Relaxed structures from a DFT study of these cases:
- Ag in place of one Si atom in the top plane of the Si-terminated TaSi2(10-12) surface
- Ag in place of one Si atom 0.4 Å below the Si-terminated TaSi2(10-12) surface
- Ag in place of one Si atom 1.9 Å below the Si-terminated TaSi2(10-12) surface
- Ag in place of one Si atom 4.2 Å below the Si-terminated TaSi2(10-12) surface

They can include metastable forms, forms that only their symmetry keeps from distorting, and reference structures, such as a clean host or a free molecule. Many lattices were held, and may come from another functional. Learned potentials proposed many of the starting structures, and made any amorphous part.

A slab (52 Si and 24 Ta atoms), relaxed in rev-vdW-DF2 with the first 24 atoms held:
76
Lattice="9.6002 0 0 0 10.607 0 0 0 23.9" pbc="T T F"
Si 1.147 6.573 5.538
Si 5.947 6.573 5.538
Si 3.547 10.157 5.5
Si 8.347 10.157 5.5
Si 2.4 2.47 5.988
Si 7.2 2.47 5.988
Si 3.654 5.536 6.361
Si 8.454 5.536 6.361
Ta 1.2 9.047 6.38
Ta 6 9.047 6.38
Ta 0 1.433 6.81
Ta 4.8 1.433 6.81
Ta 1.2 4.425 7.24
Ta 6 4.425 7.24
Si 3.654 7.937 7.259
Si 8.454 7.937 7.259
Si 2.4 0.395 7.632
Si 7.2 0.395 7.632
Si 3.547 3.315 8.12
Si 8.347 3.315 8.12
Si 1.147 6.899 8.082
Si 5.947 6.899 8.082
Si 0 9.819 8.569
Si 4.8 9.819 8.569
Si 1.251 2.264 8.932
Si 6.051 2.264 8.932
Ta 3.588 5.785 8.977
Ta 8.389 5.785 8.977
Ta 2.388 8.769 9.41
Ta 7.188 8.769 9.41
Ta 3.592 1.16 9.83
Ta 8.392 1.16 9.83
Si 1.244 4.669 9.828
Si 6.044 4.669 9.828
Si 4.788 7.749 10.216
Si 9.588 7.749 10.216
Si 1.13 0.052 10.723
Si 5.93 0.052 10.723
Si 3.55 3.649 10.698
Si 8.35 3.649 10.698
Si 2.381 6.569 11.155
Si 7.181 6.569 11.155
Ta 1.204 2.537 11.553
Ta 6.004 2.537 11.553
Si 3.644 9.636 11.553
Si 8.444 9.636 11.553
Ta 0.002 5.563 11.973
Ta 4.802 5.563 11.973
Si 3.663 1.433 12.433
Si 8.463 1.433 12.433
Ta 1.171 8.515 12.409
Ta 5.971 8.515 12.409
Si 2.379 4.513 12.791
Si 7.179 4.514 12.791
Si 3.518 7.409 13.281
Si 8.318 7.409 13.281
Si 1.164 0.352 13.357
Si 5.964 0.352 13.357
Si 4.795 3.277 13.803
Si 9.595 3.276 13.803
Ta 3.565 9.87 14.128
Ta 8.365 9.87 14.128
Si 1.181 6.427 14.309
Si 5.981 6.427 14.309
Ta 2.392 2.303 14.494
Ta 7.192 2.303 14.494
Ta 3.598 5.252 14.923
Ta 8.398 5.252 14.923
Si 1.197 8.901 15.054
Si 5.997 8.901 15.054
Si 0.052 1.268 15.344
Si 4.852 1.268 15.344
Si 1.171 4.347 15.709
Si 5.971 4.347 15.709
Si 3.881 7.68 15.683
Si 8.682 7.68 15.683

A slab (1 Ag, 51 Si and 24 Ta atoms), relaxed in rev-vdW-DF2 with the first 24 atoms held:
76
Lattice="9.6002 0 0 0 10.607 0 0 0 23.9" pbc="T T F"
Si 1.147 6.573 5.538
Si 5.947 6.573 5.538
Si 3.547 10.157 5.5
Si 8.347 10.157 5.5
Si 2.4 2.47 5.988
Si 7.2 2.47 5.988
Si 3.654 5.536 6.361
Si 8.454 5.536 6.361
Ta 1.2 9.047 6.38
Ta 6 9.047 6.38
Ta 0 1.433 6.81
Ta 4.8 1.433 6.81
Ta 1.2 4.425 7.24
Ta 6 4.425 7.24
Si 3.654 7.937 7.259
Si 8.454 7.937 7.259
Si 2.4 0.395 7.632
Si 7.2 0.395 7.632
Si 3.547 3.315 8.12
Si 8.347 3.315 8.12
Si 1.147 6.899 8.082
Si 5.947 6.899 8.082
Si 0 9.819 8.569
Si 4.8 9.819 8.569
Si 1.253 2.262 8.925
Si 6.053 2.264 8.931
Ta 3.586 5.787 8.98
Ta 8.388 5.784 8.971
Ta 2.388 8.769 9.41
Ta 7.189 8.767 9.412
Ta 3.597 1.164 9.825
Ta 8.399 1.164 9.83
Si 1.238 4.667 9.824
Si 6.041 4.67 9.827
Si 4.79 7.745 10.217
Si 9.592 7.745 10.22
Si 1.134 0.053 10.716
Si 5.937 0.051 10.72
Si 8.347 3.65 10.69
Si 3.546 3.651 10.705
Si 2.381 6.564 11.166
Si 7.189 6.564 11.154
Ta 1.202 2.539 11.538
Si 3.647 9.639 11.548
Ta 5.997 2.538 11.551
Si 8.449 9.638 11.55
Ta 0.004 5.551 11.978
Ta 4.799 5.568 11.977
Si 3.657 1.443 12.428
Si 8.457 1.445 12.431
Ta 1.186 8.52 12.413
Ta 5.979 8.512 12.409
Si 2.375 4.507 12.823
Si 7.182 4.513 12.788
Si 1.152 0.366 13.335
Si 3.531 7.42 13.288
Si 8.333 7.415 13.275
Si 5.945 0.354 13.359
Si 9.571 3.284 13.741
Si 4.803 3.282 13.799
Ta 3.562 9.889 14.122
Ta 8.349 9.885 14.125
Si 1.203 6.401 14.282
Si 6.02 6.43 14.31
Ta 2.375 2.283 14.501
Ta 7.185 2.299 14.484
Ta 3.64 5.271 14.908
Ta 8.408 5.259 14.9
Si 1.197 8.935 15.04
Si 6.004 8.911 15.056
Si 0.062 1.284 15.358
Si 4.831 1.302 15.358
Si 5.999 4.345 15.713
Si 3.923 7.698 15.695
Si 8.701 7.693 15.675
Ag 1.341 4.23 16.276

A slab (1 Ag, 51 Si and 24 Ta atoms), relaxed in rev-vdW-DF2 with the first 24 atoms held:
76
Lattice="9.6002 0 0 0 10.607 0 0 0 23.9" pbc="T T F"
Si 1.147 6.573 5.538
Si 5.947 6.573 5.538
Si 3.547 10.157 5.5
Si 8.347 10.157 5.5
Si 2.4 2.47 5.988
Si 7.2 2.47 5.988
Si 3.654 5.536 6.361
Si 8.454 5.536 6.361
Ta 1.2 9.047 6.38
Ta 6 9.047 6.38
Ta 0 1.433 6.81
Ta 4.8 1.433 6.81
Ta 1.2 4.425 7.24
Ta 6 4.425 7.24
Si 3.654 7.937 7.259
Si 8.454 7.937 7.259
Si 2.4 0.395 7.632
Si 7.2 0.395 7.632
Si 3.547 3.315 8.12
Si 8.347 3.315 8.12
Si 1.147 6.899 8.082
Si 5.947 6.899 8.082
Si 0 9.819 8.569
Si 4.8 9.819 8.569
Si 1.253 2.263 8.924
Si 6.053 2.265 8.928
Ta 3.586 5.786 8.98
Ta 8.388 5.785 8.971
Ta 2.388 8.768 9.413
Ta 7.188 8.766 9.414
Ta 3.597 1.166 9.828
Ta 8.401 1.163 9.83
Si 1.242 4.669 9.823
Si 6.039 4.673 9.827
Si 4.792 7.745 10.217
Si 9.593 7.745 10.224
Si 1.134 0.052 10.713
Si 5.94 0.053 10.718
Si 8.348 3.648 10.686
Si 3.545 3.653 10.71
Si 2.378 6.564 11.163
Si 7.184 6.564 11.151
Ta 1.2 2.54 11.542
Si 3.647 9.637 11.547
Si 8.451 9.641 11.549
Ta 6.002 2.538 11.552
Ta 4.799 5.565 11.983
Ta 9.599 5.551 11.968
Si 3.652 1.441 12.431
Si 8.475 1.458 12.438
Ta 1.185 8.511 12.426
Ta 5.977 8.512 12.41
Si 2.361 4.493 12.843
Si 7.193 4.511 12.785
Si 1.145 0.37 13.308
Si 5.948 0.354 13.338
Si 3.522 7.427 13.279
Si 8.336 7.416 13.268
Si 0.005 3.3 13.797
Si 4.811 3.28 13.769
Ta 3.57 9.893 14.119
Ta 8.347 9.894 14.121
Si 1.209 6.357 14.28
Si 6.017 6.433 14.307
Ta 2.382 2.272 14.519
Ta 7.19 2.287 14.487
Ta 3.66 5.269 14.9
Ta 8.402 5.278 14.895
Si 6.008 8.92 15.057
Si 1.194 9.003 15.056
Si 0.111 1.224 15.37
Si 4.855 1.283 15.376
Si 6.032 4.342 15.699
Si 3.919 7.696 15.677
Si 8.709 7.707 15.661
Ag 3.703 3.239 16.854

A slab (1 Ag, 51 Si and 24 Ta atoms), relaxed in rev-vdW-DF2 with the first 24 atoms held:
76
Lattice="9.6002 0 0 0 10.607 0 0 0 23.9" pbc="T T F"
Si 1.147 6.573 5.538
Si 5.947 6.573 5.538
Si 3.547 10.157 5.5
Si 8.347 10.157 5.5
Si 2.4 2.47 5.988
Si 7.2 2.47 5.988
Si 3.654 5.536 6.361
Si 8.454 5.536 6.361
Ta 1.2 9.047 6.38
Ta 6 9.047 6.38
Ta 0 1.433 6.81
Ta 4.8 1.433 6.81
Ta 1.2 4.425 7.24
Ta 6 4.425 7.24
Si 3.654 7.937 7.259
Si 8.454 7.937 7.259
Si 2.4 0.395 7.632
Si 7.2 0.395 7.632
Si 3.547 3.315 8.12
Si 8.347 3.315 8.12
Si 1.147 6.899 8.082
Si 5.947 6.899 8.082
Si 0 9.819 8.569
Si 4.8 9.819 8.569
Si 1.25 2.261 8.934
Si 6.053 2.262 8.929
Ta 3.588 5.788 8.977
Ta 8.386 5.786 8.972
Ta 2.388 8.766 9.412
Ta 7.188 8.772 9.407
Ta 3.595 1.162 9.818
Ta 8.4 1.166 9.842
Si 1.242 4.663 9.831
Si 6.044 4.67 9.826
Si 4.791 7.75 10.215
Si 9.587 7.747 10.213
Si 1.145 0.053 10.73
Si 5.931 0.055 10.719
Si 3.545 3.65 10.692
Si 8.348 3.657 10.697
Si 2.381 6.571 11.149
Si 7.184 6.572 11.152
Si 3.646 9.636 11.545
Si 8.443 9.626 11.547
Ta 1.212 2.539 11.561
Ta 6.01 2.542 11.553
Ta 0.004 5.564 11.983
Ta 4.802 5.57 11.964
Si 3.663 1.431 12.409
Ta 1.179 8.515 12.394
Ta 5.987 8.526 12.409
Si 8.457 1.426 12.455
Si 2.38 4.528 12.785
Si 7.174 4.528 12.785
Si 5.938 0.365 13.349
Si 3.524 7.42 13.272
Si 8.339 7.413 13.282
Si 1.141 0.343 13.399
Si 4.778 3.29 13.783
Si 9.592 3.297 13.773
Ta 3.545 9.891 14.117
Ta 8.335 9.872 14.101
Si 1.183 6.412 14.328
Si 5.973 6.425 14.287
Ta 2.428 2.322 14.454
Ta 7.145 2.334 14.463
Ta 8.388 5.239 14.933
Ta 3.592 5.267 14.912
Si 1.195 8.915 15.037
Si 6.006 8.913 15.055
Si 4.838 1.304 15.346
Si 1.169 4.269 15.719
Si 5.945 4.362 15.71
Si 3.912 7.696 15.676
Si 8.662 7.697 15.682
Ag 9.499 1.277 15.774

A slab (1 Ag, 51 Si and 24 Ta atoms), relaxed in rev-vdW-DF2 with the first 24 atoms held:
76
Lattice="9.6002 0 0 0 10.607 0 0 0 23.9" pbc="T T F"
Si 1.147 6.573 5.538
Si 5.947 6.573 5.538
Si 3.547 10.157 5.5
Si 8.347 10.157 5.5
Si 2.4 2.47 5.988
Si 7.2 2.47 5.988
Si 3.654 5.536 6.361
Si 8.454 5.536 6.361
Ta 1.2 9.047 6.38
Ta 6 9.047 6.38
Ta 0 1.433 6.81
Ta 4.8 1.433 6.81
Ta 1.2 4.425 7.24
Ta 6 4.425 7.24
Si 3.654 7.937 7.259
Si 8.454 7.937 7.259
Si 2.4 0.395 7.632
Si 7.2 0.395 7.632
Si 3.547 3.315 8.12
Si 8.347 3.315 8.12
Si 1.147 6.899 8.082
Si 5.947 6.899 8.082
Si 0 9.819 8.569
Si 4.8 9.819 8.569
Si 1.243 2.264 8.945
Si 6.048 2.263 8.929
Ta 3.603 5.784 8.974
Ta 8.395 5.782 8.978
Ta 2.391 8.769 9.41
Ta 7.19 8.775 9.411
Ta 8.387 1.148 9.832
Ta 3.591 1.165 9.828
Si 1.257 4.675 9.819
Si 6.046 4.667 9.828
Si 4.786 7.753 10.213
Si 9.59 7.756 10.223
Si 5.931 0.048 10.723
Si 1.132 0.059 10.683
Si 8.396 3.621 10.712
Si 3.538 3.66 10.704
Si 2.389 6.575 11.155
Si 7.18 6.564 11.156
Ta 6.005 2.536 11.545
Ta 1.218 2.522 11.555
Si 3.654 9.647 11.555
Si 8.435 9.663 11.574
Ta 9.597 5.596 11.919
Ta 4.803 5.561 11.973
Si 3.666 1.432 12.435
Ta 1.189 8.538 12.429
Ta 5.98 8.507 12.399
Si 8.463 1.464 12.454
Si 2.303 4.508 12.82
Si 7.272 4.46 12.769
Si 1.125 0.432 13.22
Si 3.535 7.429 13.274
Si 8.335 7.41 13.282
Si 5.975 0.342 13.375
Si 4.781 3.296 13.768
Ta 3.544 9.896 14.142
Si 1.16 6.343 14.197
Ta 8.388 9.859 14.151
Si 6.042 6.43 14.265
Ta 7.154 2.345 14.481
Ta 2.376 2.361 14.471
Ta 8.437 5.158 14.924
Ta 3.617 5.279 14.925
Si 5.996 8.899 15.043
Si 1.204 8.775 15.098
Si 4.811 1.348 15.316
Si 0.761 0.531 15.542
Si 5.964 4.399 15.691
Si 8.722 7.588 15.709
Si 3.831 7.722 15.693
Si 1.322 4.629 15.88
Ag 9.431 2.693 16.101

A slab (1 Ag, 51 Si and 24 Ta atoms), relaxed in rev-vdW-DF2 with the first 24 atoms held:
76
Lattice="9.6002 0 0 0 10.607 0 0 0 23.9" pbc="T T F"
Si 1.147 6.573 5.538
Si 5.947 6.573 5.538
Si 3.547 10.157 5.5
Si 8.347 10.157 5.5
Si 2.4 2.47 5.988
Si 7.2 2.47 5.988
Si 3.654 5.536 6.361
Si 8.454 5.536 6.361
Ta 1.2 9.047 6.38
Ta 6 9.047 6.38
Ta 0 1.433 6.81
Ta 4.8 1.433 6.81
Ta 1.2 4.425 7.24
Ta 6 4.425 7.24
Si 3.654 7.937 7.259
Si 8.454 7.937 7.259
Si 2.4 0.395 7.632
Si 7.2 0.395 7.632
Si 3.547 3.315 8.12
Si 8.347 3.315 8.12
Si 1.147 6.899 8.082
Si 5.947 6.899 8.082
Si 0 9.819 8.569
Si 4.8 9.819 8.569
Si 1.249 2.262 8.912
Si 6.051 2.267 8.935
Ta 3.596 5.786 8.979
Ta 8.385 5.787 8.979
Ta 2.389 8.766 9.41
Ta 7.186 8.773 9.407
Ta 3.591 1.162 9.827
Ta 8.398 1.162 9.829
Si 1.241 4.668 9.829
Si 6.05 4.672 9.836
Si 4.79 7.748 10.219
Si 9.584 7.749 10.216
Si 1.123 0.034 10.712
Si 5.933 0.054 10.72
Si 3.549 3.656 10.703
Si 8.373 3.652 10.713
Si 2.389 6.563 11.165
Si 7.182 6.574 11.169
Ta 1.238 2.491 11.477
Si 3.646 9.642 11.547
Ta 5.997 2.551 11.556
Si 8.437 9.647 11.562
Ta 4.807 5.567 11.98
Ta 9.598 5.62 11.958
Si 3.665 1.444 12.432
Si 8.44 1.445 12.423
Ta 1.173 8.514 12.416
Ta 5.963 8.511 12.417
Si 2.332 4.482 12.815
Si 7.234 4.499 12.847
Si 1.191 0.383 13.305
Si 5.952 0.358 13.344
Si 3.51 7.405 13.294
Si 8.301 7.419 13.328
Si 4.804 3.284 13.808
Ag 0.032 3.356 13.802
Ta 3.564 9.883 14.121
Ta 8.356 9.909 14.13
Si 1.145 6.442 14.319
Si 5.968 6.446 14.33
Ta 7.153 2.286 14.512
Ta 2.469 2.277 14.554
Ta 3.578 5.248 14.935
Ta 8.342 5.361 15.059
Si 1.197 8.947 15.058
Si 5.989 8.932 15.062
Si 0.175 1.167 15.346
Si 4.853 1.282 15.35
Si 5.95 4.371 15.727
Si 3.905 7.683 15.695
Si 8.679 7.773 15.736
Si 1.15 4.51 15.836

A slab (1 Ag, 51 Si and 24 Ta atoms), relaxed in rev-vdW-DF2 with the first 24 atoms held:
76
Lattice="9.6002 0 0 0 10.607 0 0 0 23.9" pbc="T T F"
Si 1.147 6.573 5.538
Si 5.947 6.573 5.538
Si 3.547 10.157 5.5
Si 8.347 10.157 5.5
Si 2.4 2.47 5.988
Si 7.2 2.47 5.988
Si 3.654 5.536 6.361
Si 8.454 5.536 6.361
Ta 1.2 9.047 6.38
Ta 6 9.047 6.38
Ta 0 1.433 6.81
Ta 4.8 1.433 6.81
Ta 1.2 4.425 7.24
Ta 6 4.425 7.24
Si 3.654 7.937 7.259
Si 8.454 7.937 7.259
Si 2.4 0.395 7.632
Si 7.2 0.395 7.632
Si 3.547 3.315 8.12
Si 8.347 3.315 8.12
Si 1.147 6.899 8.082
Si 5.947 6.899 8.082
Si 0 9.819 8.569
Si 4.8 9.819 8.569
Si 1.257 2.264 8.935
Si 6.048 2.266 8.937
Ta 3.587 5.784 8.971
Ta 8.392 5.791 8.975
Ta 7.16 8.754 9.322
Ta 2.39 8.78 9.404
Ta 3.6 1.163 9.827
Ta 8.399 1.213 9.801
Si 1.237 4.673 9.831
Si 6.055 4.676 9.834
Si 4.791 7.749 10.215
Si 9.589 7.764 10.227
Si 1.11 0.048 10.73
Si 5.991 0.028 10.742
Si 3.554 3.654 10.696
Si 8.352 3.665 10.702
Si 2.385 6.559 11.144
Si 7.188 6.619 11.153
Ta 6.006 2.539 11.549
Si 3.646 9.645 11.541
Ta 1.218 2.541 11.556
Ag 8.382 9.63 11.646
Ta -0.001 5.568 11.994
Ta 4.806 5.562 11.986
Si 3.661 1.433 12.428
Si 8.451 1.453 12.443
Ta 1.254 8.482 12.437
Ta 5.88 8.467 12.472
Si 2.382 4.516 12.79
Si 7.181 4.519 12.794
Si 3.499 7.377 13.31
Si 8.327 7.486 13.267
Si 1.151 0.339 13.355
Si 6.011 0.328 13.359
Si 4.804 3.279 13.794
Si 9.596 3.281 13.79
Ta 3.55 9.857 14.111
Si 1.171 6.425 14.325
Si 5.988 6.421 14.332
Ta 8.355 9.908 14.384
Ta 2.398 2.316 14.485
Ta 7.188 2.326 14.507
Ta 3.594 5.238 14.933
Ta 8.397 5.24 14.932
Si 1.203 8.877 15.071
Si 5.957 8.904 15.117
Si 4.854 1.251 15.31
Si 0.078 1.309 15.358
Si 1.176 4.342 15.713
Si 5.96 4.346 15.721
Si 8.59 7.647 15.702
Si 3.88 7.68 15.712
